Relaxed structures: AlP0.75Sb0.25/AlP on GaAs(001)

Each layer is strained to the substrate's lattice, and an alloy is one quasirandom cell.

A superlattice of the two layers (Al48P42Sb6), relaxed in r2SCAN:
96
Lattice="7.9917 0 0 0 7.9917 0 0 0 32.6171" pbc="T T T"
Al 0.115 3.965 0.574
Al 3.871 3.997 0.633
Al 7.99 0.039 0.701
Al 4.002 0.005 0.754
P 1.974 0.03 2.032
P 1.965 3.964 2.03
P 6.027 0.043 2.1
Sb 6.016 3.976 2.108
Al 1.882 5.997 3.29
Al 1.984 1.988 3.419
Al 6.168 6.149 3.519
Al 6.002 1.868 3.638
P 0.08 1.976 4.87
P 3.913 1.969 4.857
P 0.113 6.018 4.869
Sb 3.944 6.006 4.861
Al 0.173 0.006 6.224
Al 0.147 3.99 6.198
Al 3.818 0.137 6.341
Al 3.841 3.844 6.312
Sb 6.016 0.018 7.739
P 1.966 3.973 7.749
Sb 6.015 3.976 7.738
P 1.963 0.021 7.76
Al 1.973 1.979 9.108
Al 1.993 6.013 9.083
Al 6.006 1.999 9.399
Al 5.985 5.992 9.367
P 0.085 1.975 10.55
P 3.905 1.977 10.557
P 0.08 6.018 10.55
P 3.904 6.017 10.555
Al 0.164 3.977 11.805
Al 3.811 3.998 11.839
Al 0.047 0.024 11.912
Al 3.943 0.001 11.942
P 6.015 0.038 13.224
Sb 6.003 3.978 13.246
P 1.973 0.02 13.307
P 1.966 3.969 13.318
Al 1.865 5.999 14.58
Al 1.986 1.982 14.693
Al 6.148 6.154 14.653
Al 5.996 1.86 14.767
P 0.014 1.968 16.068
P 3.975 1.96 16.069
P 0.029 6.022 16.083
Sb 3.986 6.012 16.074
Al 0.03 0.012 17.44
Al 7.988 3.981 17.387
Al 4.004 3.847 17.505
Al 3.971 0.131 17.564
P 1.968 0.027 18.837
P 6.026 0.025 18.789
P 1.971 3.965 18.769
P 6.025 3.964 18.775
Al 1.966 2.011 20.145
Al 6.03 1.998 20.131
Al 1.997 5.979 20.089
Al 5.998 5.989 20.077
P 4.001 2.002 21.416
P 4 5.988 21.401
P 7.99 5.987 21.412
P 7.99 2.002 21.479
Al 4 3.998 22.736
Al 3.998 7.988 22.73
Al 7.991 4.009 22.759
Al 0.002 7.977 22.752
P 2.005 4.001 24.062
P 5.99 4.001 24.062
P 2.005 7.986 24.062
P 5.99 7.986 24.061
Al 2.001 1.999 25.377
Al 5.994 2.001 25.373
Al 2.003 5.993 25.384
Al 5.992 5.991 25.38
P 4.001 2.004 26.695
P 7.99 2.004 26.696
P 4.001 5.989 26.696
P 7.99 5.989 26.697
Al 7.983 0 28.005
Al 0.002 3.997 28.028
Al 3.997 4 28.021
Al 4.008 7.989 27.998
P 2.005 4.002 29.349
P 5.99 4.002 29.348
P 2.005 7.988 29.286
P 5.99 7.988 29.336
Al 2.014 1.965 30.619
Al 2.001 6.03 30.642
Al 5.982 1.996 30.651
Al 5.992 5.998 30.674
P 0.018 1.968 31.912
P 3.982 1.971 31.98
P 0.016 6.027 31.976
P 3.98 6.027 31.989
